Relaxed structures from a DFT study of Hf(OMe)4 adsorbed on bare θ-TaN(0001), ending in Ta

They can include metastable forms and reference structures, such as a clean host or a free molecule. Learned potentials proposed many of the starting structures, and made any amorphous part.

A slab (C4H12HfN36O4Ta48), relaxed in r2SCAN+rVV10 with the first 36 atoms held:
105
Lattice="10.1499 0 0 -5.0749 8.79 0 0 0 33" pbc="T T F"
Ta 0 0 5
Ta 5.075 0 5
Ta 2.537 1.465 5
Ta 7.612 1.465 5
Ta 0 2.93 5
Ta 5.075 2.93 5
Ta -2.537 4.395 5
Ta 2.537 4.395 5
Ta 0 5.86 5
Ta 5.075 5.86 5
Ta -2.537 7.325 5
Ta 2.537 7.325 5
N 3.383 0 6.44
N 8.458 0 6.44
N 0.846 1.465 6.44
N 5.921 1.465 6.44
N -1.692 2.93 6.44
N 3.383 2.93 6.44
N 0.846 4.395 6.44
N 5.921 4.395 6.44
N -1.692 5.86 6.44
N 3.383 5.86 6.44
N -4.229 7.325 6.44
N 0.846 7.325 6.44
Ta 0 0 7.88
Ta 5.075 0 7.88
Ta 2.537 1.465 7.88
Ta 7.612 1.465 7.88
Ta 0 2.93 7.88
Ta 5.075 2.93 7.88
Ta -2.537 4.395 7.88
Ta 2.537 4.395 7.88
Ta 0 5.86 7.88
Ta 5.075 5.86 7.88
Ta -2.537 7.325 7.88
Ta 2.537 7.325 7.88
N 8.456 0.003 9.323
N 0.845 1.467 9.324
N 5.923 1.467 9.325
N -1.691 2.928 9.329
N 3.386 2.929 9.321
N 0.844 4.391 9.324
N 5.92 4.394 9.324
N -1.693 5.857 9.321
N 3.384 5.859 9.32
N 0.844 7.323 9.32
N 5.919 7.325 9.32
N -1.693 8.788 9.32
Ta -0.005 0.008 10.765
Ta 2.54 1.465 10.764
Ta 7.614 1.469 10.782
Ta -0.001 2.927 10.783
Ta 5.08 2.93 10.775
Ta 2.539 4.391 10.764
Ta 7.61 4.392 10.773
Ta 0 5.853 10.764
Ta 5.074 5.86 10.763
Ta -2.538 7.322 10.762
Ta 2.532 7.327 10.76
Ta 0.001 8.789 10.762
N 8.449 0.001 12.184
N 0.855 1.468 12.191
N 5.925 1.459 12.188
N -1.679 2.919 12.219
N 3.398 2.924 12.186
N 0.847 4.382 12.188
N 5.897 4.397 12.198
N -1.682 5.867 12.173
N 3.375 5.865 12.164
N 0.837 7.312 12.175
N 5.909 7.337 12.168
N -1.69 8.786 12.167
Ta 2.589 1.467 13.632
Ta -2.522 4.417 13.612
Ta 2.541 4.402 13.626
Ta -0.025 5.847 13.64
Ta 5.012 5.957 13.648
Ta 2.504 7.283 13.626
Ta -2.544 7.364 13.641
Ta -5.052 8.757 13.625
Ta -0.017 8.778 13.629
Ta 7.598 1.387 13.735
Ta 0.052 2.929 13.747
Ta 5.093 2.915 13.675
O 6.213 3.945 15.349
H 5.536 5.939 15.738
O 7.556 1.462 15.864
O 0.05 2.773 15.918
Hf -1.857 3.346 16.147
C 5.509 4.902 16.174
H 4.494 4.555 16.354
H 5.935 0.42 16.61
H 1.808 1.959 16.605
H 1.738 3.742 16.605
H 2.414 8.335 16.621
C 7.013 0.517 16.781
C 1.168 2.826 16.797
H 6.051 5.035 17.114
H -1.973 6.561 17.609
O -1.858 4.502 17.702
H 7.198 0.856 17.807
H 0.817 2.812 17.833
C -1.765 5.757 18.323
H -0.757 5.907 18.721
H -2.476 5.823 19.154

A slab (C4H12HfN36O4Ta48), relaxed in r2SCAN+rVV10 with the first 36 atoms held:
105
Lattice="10.1499 0 0 -5.0749 8.79 0 0 0 33" pbc="T T F"
Ta 0 0 5
Ta 5.075 0 5
Ta 2.537 1.465 5
Ta 7.612 1.465 5
Ta 0 2.93 5
Ta 5.075 2.93 5
Ta -2.537 4.395 5
Ta 2.537 4.395 5
Ta 0 5.86 5
Ta 5.075 5.86 5
Ta -2.537 7.325 5
Ta 2.537 7.325 5
N 3.383 0 6.44
N 8.458 0 6.44
N 0.846 1.465 6.44
N 5.921 1.465 6.44
N -1.692 2.93 6.44
N 3.383 2.93 6.44
N 0.846 4.395 6.44
N 5.921 4.395 6.44
N -1.692 5.86 6.44
N 3.383 5.86 6.44
N -4.229 7.325 6.44
N 0.846 7.325 6.44
Ta 0 0 7.88
Ta 5.075 0 7.88
Ta 2.537 1.465 7.88
Ta 7.612 1.465 7.88
Ta 0 2.93 7.88
Ta 5.075 2.93 7.88
Ta -2.537 4.395 7.88
Ta 2.537 4.395 7.88
Ta 0 5.86 7.88
Ta 5.075 5.86 7.88
Ta -2.537 7.325 7.88
Ta 2.537 7.325 7.88
N 3.39 0.002 9.32
N 8.455 0.001 9.319
N 0.845 1.466 9.318
N 5.92 1.461 9.326
N 3.385 2.928 9.32
N 8.454 2.932 9.327
N 0.844 4.397 9.32
N 5.926 4.392 9.325
N -1.689 5.853 9.324
N 3.382 5.858 9.319
N 0.842 7.326 9.326
N 5.914 7.324 9.313
Ta -2.536 7.325 10.743
Ta 10.143 0.004 10.755
Ta 2.542 1.465 10.762
Ta 7.608 1.468 10.775
Ta -0.004 2.935 10.766
Ta 5.08 2.927 10.772
Ta -2.533 4.394 10.794
Ta 2.538 4.394 10.762
Ta -0.001 5.859 10.778
Ta 5.073 5.854 10.759
Ta 2.531 7.324 10.767
Ta 0.004 8.789 10.789
N 5.865 7.325 12.124
N 3.405 0.011 12.178
N 8.452 0.001 12.173
N 0.844 1.472 12.169
N 5.92 1.459 12.203
N 3.385 2.925 12.17
N 8.455 2.929 12.2
N 0.853 4.395 12.178
N 5.93 4.393 12.2
N -1.682 5.847 12.196
N 3.39 5.855 12.172
N 0.841 7.318 12.195
Ta -2.612 7.339 13.491
Ta 10.129 0.006 13.643
Ta 2.494 1.465 13.637
Ta 7.618 1.462 13.645
Ta 0.03 2.907 13.617
Ta 5.093 2.922 13.633
Ta 2.585 4.362 13.631
Ta 5.064 5.869 13.634
Ta 2.57 7.327 13.627
Ta 0.087 5.82 13.722
Ta -2.555 4.45 13.834
Ta -0.032 8.78 13.819
O 0.093 5.84 15.805
O -2.396 4.786 15.88
O -0.257 8.504 15.877
Hf -1.707 6.88 16.041
H 1.772 4.917 16.566
H 6.242 0.928 16.748
H 0.272 3.964 16.676
C 0.695 4.97 16.754
H 1.506 7.976 16.845
H 7.823 2.981 16.893
H 6.238 3.797 16.884
C 0.715 8.734 16.895
C 7.32 3.951 16.953
H 5.434 8.062 17.506
O -2.773 7.377 17.568
H 0.523 5.363 17.764
H 7.556 4.433 17.907
H 0.226 8.693 17.874
C -3.921 7.838 18.226
H -3.695 8.747 18.791
H 5.863 7.078 18.925

A slab (C4H12HfN36O4Ta48), relaxed in r2SCAN+rVV10 with the first 36 atoms held:
105
Lattice="10.1499 0 0 -5.0749 8.79 0 0 0 33" pbc="T T F"
Ta 0 0 5
Ta 5.075 0 5
Ta 2.537 1.465 5
Ta 7.612 1.465 5
Ta 0 2.93 5
Ta 5.075 2.93 5
Ta -2.537 4.395 5
Ta 2.537 4.395 5
Ta 0 5.86 5
Ta 5.075 5.86 5
Ta -2.537 7.325 5
Ta 2.537 7.325 5
N 3.383 0 6.44
N 8.458 0 6.44
N 0.846 1.465 6.44
N 5.921 1.465 6.44
N -1.692 2.93 6.44
N 3.383 2.93 6.44
N 0.846 4.395 6.44
N 5.921 4.395 6.44
N -1.692 5.86 6.44
N 3.383 5.86 6.44
N -4.229 7.325 6.44
N 0.846 7.325 6.44
Ta 0 0 7.88
Ta 5.075 0 7.88
Ta 2.537 1.465 7.88
Ta 7.612 1.465 7.88
Ta 0 2.93 7.88
Ta 5.075 2.93 7.88
Ta -2.537 4.395 7.88
Ta 2.537 4.395 7.88
Ta 0 5.86 7.88
Ta 5.075 5.86 7.88
Ta -2.537 7.325 7.88
Ta 2.537 7.325 7.88
N 3.382 0.001 9.319
N 0.843 1.467 9.324
N 5.919 1.465 9.32
N -1.689 2.928 9.324
N 3.382 2.93 9.321
N 0.844 4.394 9.329
N 5.921 4.395 9.32
N -1.688 5.859 9.323
N 3.383 5.86 9.325
N 0.846 7.321 9.324
N 5.919 7.323 9.32
N 3.381 8.786 9.321
Ta 10.145 0 10.765
Ta 2.531 1.467 10.765
Ta 7.611 1.462 10.764
Ta -0.002 2.931 10.784
Ta 5.072 2.932 10.762
Ta -2.528 4.393 10.765
Ta 2.536 4.398 10.773
Ta 0.002 5.855 10.781
Ta 5.075 5.861 10.764
Ta -2.534 7.327 10.761
Ta 2.535 7.321 10.773
Ta -0.002 8.788 10.762
N 3.376 0.011 12.177
N 0.835 1.468 12.189
N 5.916 1.463 12.165
N 3.385 2.915 12.173
N 8.455 2.917 12.191
N 0.829 4.387 12.219
N 5.938 4.395 12.167
N -1.686 5.865 12.183
N 3.395 5.877 12.2
N -4.222 7.327 12.166
N 0.838 7.322 12.186
N 3.371 8.779 12.184
Ta 5.072 0.018 13.629
Ta 7.587 1.414 13.632
Ta 2.54 1.493 13.644
Ta 5.111 2.911 13.643
Ta 2.548 4.369 13.61
Ta 7.572 4.386 13.627
Ta 5.195 5.857 13.649
Ta -2.559 7.368 13.626
Ta -5.071 8.783 13.626
Ta -0.022 2.883 13.748
Ta -0.06 5.913 13.729
Ta 2.511 7.321 13.669
O 2.846 5.81 15.336
H 4.836 6.493 15.677
O -0.159 2.961 15.918
O 0.015 5.909 15.867
Hf 1.277 4.343 16.155
C 4.026 5.883 16.168
H 4.367 4.887 16.44
H -0.204 1.011 16.595
H 8.385 1.875 16.603
H -1.605 6.933 16.624
H -0.067 7.837 16.601
C -0.691 1.971 16.793
C -0.525 6.858 16.781
H 3.794 6.481 17.054
H -0.519 2.274 17.831
O 2.261 3.907 17.76
H -0.32 6.532 17.808
H 3.962 2.75 17.908
C 3.312 3.38 18.524
H 3.911 4.188 18.957
H 2.913 2.774 19.344

A slab (C4H12HfN36O4Ta48), relaxed in rev-vdW-DF2 with the first 36 atoms held:
105
Lattice="10.1844 0 0 -5.0922 8.8199 0 0 0 33.1122" pbc="T T F"
Ta 0 0 5.017
Ta 5.092 0 5.017
Ta 2.546 1.47 5.017
Ta 7.638 1.47 5.017
Ta 0 2.94 5.017
Ta 5.092 2.94 5.017
Ta -2.546 4.41 5.017
Ta 2.546 4.41 5.017
Ta 0 5.88 5.017
Ta 5.092 5.88 5.017
Ta -2.546 7.35 5.017
Ta 2.546 7.35 5.017
N 3.394 0 6.462
N 8.487 0 6.462
N 0.849 1.47 6.462
N 5.941 1.47 6.462
N -1.698 2.94 6.462
N 3.395 2.94 6.462
N 0.849 4.41 6.462
N 5.941 4.41 6.462
N -1.698 5.88 6.462
N 3.394 5.88 6.462
N -4.243 7.35 6.462
N 0.849 7.35 6.462
Ta 0 0 7.907
Ta 5.092 0 7.907
Ta 2.546 1.47 7.907
Ta 7.638 1.47 7.907
Ta 0 2.94 7.907
Ta 5.092 2.94 7.907
Ta -2.546 4.41 7.907
Ta 2.546 4.41 7.907
Ta 0 5.88 7.907
Ta 5.092 5.88 7.907
Ta -2.546 7.35 7.907
Ta 2.546 7.35 7.907
N 3.394 0.002 9.351
N 0.846 1.472 9.356
N 5.94 1.47 9.353
N -1.695 2.938 9.355
N 3.393 2.941 9.353
N 0.847 4.409 9.361
N 5.942 4.41 9.351
N -1.693 5.879 9.355
N 3.394 5.88 9.356
N 0.849 7.346 9.356
N 5.94 7.349 9.352
N 3.393 8.816 9.353
Ta 10.18 0.001 10.801
Ta 2.54 1.472 10.802
Ta 7.637 1.467 10.8
Ta -0.001 2.941 10.819
Ta 5.09 2.942 10.798
Ta -2.536 4.408 10.801
Ta 2.544 4.413 10.81
Ta 0.003 5.875 10.817
Ta 5.093 5.881 10.799
Ta 2.544 7.346 10.809
Ta -2.542 7.352 10.797
Ta -0.001 8.818 10.799
N 3.388 0.011 12.219
N 0.839 1.476 12.23
N 5.936 1.467 12.206
N 3.396 2.927 12.216
N 8.485 2.928 12.232
N 5.957 4.409 12.206
N -1.691 5.883 12.224
N 3.406 5.897 12.233
N 0.842 7.344 12.231
N -4.237 7.352 12.205
N 3.383 8.809 12.225
N 0.833 4.404 12.265
Ta 5.088 0.018 13.674
Ta 7.611 1.421 13.674
Ta 2.551 1.499 13.686
Ta 5.124 2.923 13.684
Ta 2.563 4.393 13.666
Ta 7.599 4.395 13.669
Ta 5.21 5.878 13.688
Ta 2.527 7.342 13.716
Ta -2.565 7.39 13.669
Ta 5.097 8.809 13.669
Ta -0.024 2.894 13.787
Ta -0.061 5.928 13.769
O 2.814 5.844 15.43
H 4.819 6.54 15.708
O 0.002 5.926 15.912
O -0.165 2.95 15.962
Hf 1.273 4.345 16.213
C 4.023 5.918 16.228
H 4.381 4.916 16.49
H -0.25 0.988 16.638
H 8.375 1.882 16.621
H -0.073 7.867 16.647
H -1.629 6.968 16.653
C -0.728 1.964 16.831
C -0.542 6.883 16.823
H 3.816 6.52 17.13
O 2.283 3.83 17.789
H -0.569 2.264 17.88
H 3.971 2.627 17.856
H -0.351 6.554 17.86
C 3.327 3.231 18.518
H 3.947 4.002 19.008
H 2.914 2.574 19.302

A slab (C4H12HfN36O4Ta48), relaxed in vdW-DF2 with the first 36 atoms held:
105
Lattice="10.427 0 0 -5.2135 9.03 0 0 0 33.9009" pbc="T T F"
Ta 0 0 5.136
Ta 5.214 0 5.136
Ta 2.606 1.505 5.136
Ta 7.82 1.505 5.136
Ta 0 3.01 5.136
Ta 5.214 3.01 5.136
Ta -2.606 4.515 5.136
Ta 2.606 4.515 5.136
Ta 0 6.02 5.136
Ta 5.213 6.02 5.136
Ta -2.606 7.525 5.136
Ta 2.606 7.525 5.136
N 3.475 0 6.616
N 8.689 0 6.616
N 0.869 1.505 6.616
N 6.083 1.505 6.616
N -1.738 3.01 6.616
N 3.475 3.01 6.616
N 0.869 4.515 6.616
N 6.083 4.515 6.616
N -1.738 6.02 6.616
N 3.475 6.02 6.616
N -4.345 7.525 6.616
N 0.869 7.525 6.616
Ta 0 0 8.095
Ta 5.214 0 8.095
Ta 2.606 1.505 8.095
Ta 7.82 1.505 8.095
Ta 0 3.01 8.095
Ta 5.214 3.01 8.095
Ta -2.606 4.515 8.095
Ta 2.606 4.515 8.095
Ta 0 6.02 8.095
Ta 5.213 6.02 8.095
Ta -2.606 7.525 8.095
Ta 2.606 7.525 8.095
N 3.475 0 9.575
N 0.867 1.507 9.576
N 6.079 1.507 9.573
N -1.735 3.011 9.576
N 3.472 3.012 9.577
N 0.869 4.515 9.588
N 6.083 4.516 9.572
N -1.73 6.019 9.581
N 3.473 6.016 9.579
N -4.344 7.522 9.572
N 0.867 7.52 9.579
N 3.473 9.028 9.571
Ta 7.816 1.506 11.049
Ta 5.211 -0.001 11.057
Ta 2.6 1.506 11.06
Ta 0.001 3.012 11.075
Ta 5.208 3.016 11.057
Ta -2.595 4.518 11.06
Ta 2.603 4.514 11.082
Ta 0.006 6.014 11.093
Ta 5.215 6.019 11.054
Ta -2.599 7.524 11.059
Ta 2.601 7.521 11.06
Ta 5.209 9.027 11.05
N 3.472 0.008 12.503
N 0.858 1.504 12.504
N 6.076 1.508 12.487
N 3.47 2.989 12.508
N 8.687 3.002 12.505
N 6.099 4.519 12.489
N -1.724 6.022 12.527
N 3.487 6.035 12.53
N -4.332 7.524 12.484
N 0.862 7.527 12.52
N 3.459 9.027 12.483
N 0.862 4.501 12.575
Ta 0.023 0.006 13.979
Ta 5.211 0.019 14.005
Ta 2.628 1.522 14.019
Ta 7.791 1.463 13.99
Ta 5.241 2.984 14.012
Ta 2.594 4.496 14.048
Ta 7.764 4.515 13.997
Ta 5.276 6.024 14
Ta -2.628 7.559 14.012
Ta 2.598 7.577 13.998
Ta -0.071 2.923 14.095
Ta -0.042 6.067 14.17
O 3.6 6.18 15.409
O -0.233 2.831 16.367
O 0.093 6.017 16.402
Hf 1.168 4.248 16.629
C 3.824 6.426 16.846
H 4.433 7.324 16.945
H 8.494 1.841 17.04
H -0.421 0.892 17.11
H -1.583 6.959 17.214
H -0.092 7.938 17.194
C -0.864 1.879 17.263
H 4.339 5.565 17.267
H 2.858 6.582 17.333
C -0.501 6.939 17.361
H 4.247 2.93 18.023
O 2.38 3.842 18.129
H -0.707 2.206 18.295
H -0.267 6.6 18.376
C 3.547 3.322 18.768
H 4.04 4.11 19.346
H 3.266 2.514 19.451
